Relaxed structures: Pm-3m RbCaF3(110) on Fd-3m C(110)

1 cell of RbCaF3(110) on 3 of C(110), with [001] along [1-1-2]; the film is strained by −1.8% and −1.8% in the plane and +1.6% along its normal. The learned potential PET-MAD placed the film on the substrate, for up to three pairs of terminations. DFT then relaxed up to 6 Å on each side of the interface, with the rest of the substrate held and the rest of the film rigid, and the same atoms of each slab alone.

The strained slab of Pm-3m RbCaF3(110) alone (6 Ca, 18 F and 6 Rb atoms), relaxed in r2SCAN+rVV10:
30
Lattice="2.5165 3.5588 0 -5.0329 3.5588 0 0 0 32" pbc="T T F"
F -4.049 3.43 7.037
F 0.394 2.955 7.904
Ca -0.555 0.957 8.04
Rb -1.919 4.593 8.165
F -1.973 1.959 9.501
F -4.609 3.821 9.868
Ca -3.157 2.795 11.21
F -1.873 4.557 11.239
Rb 0.599 2.81 11.303
F -1.892 1.9 12.818
F -4.409 3.679 12.818
Ca -0.634 1.01 14.411
F 0.624 2.789 14.411
Rb -1.892 4.569 14.411
F -1.892 1.9 16.004
F -4.409 3.679 16.004
Ca -3.151 2.789 17.597
Rb 0.624 2.789 17.597
F -1.892 4.569 17.597
F -1.892 1.9 19.191
F -4.409 3.679 19.191
Rb -1.913 4.59 20.714
Ca -0.64 1.016 20.8
F 0.642 2.778 20.773
F -2.09 2.037 22.156
F -4.493 3.741 22.517
Rb 0.597 2.816 23.837
Ca -3.073 2.74 23.976
F -2.146 4.752 24.15
F -1.538 1.656 25
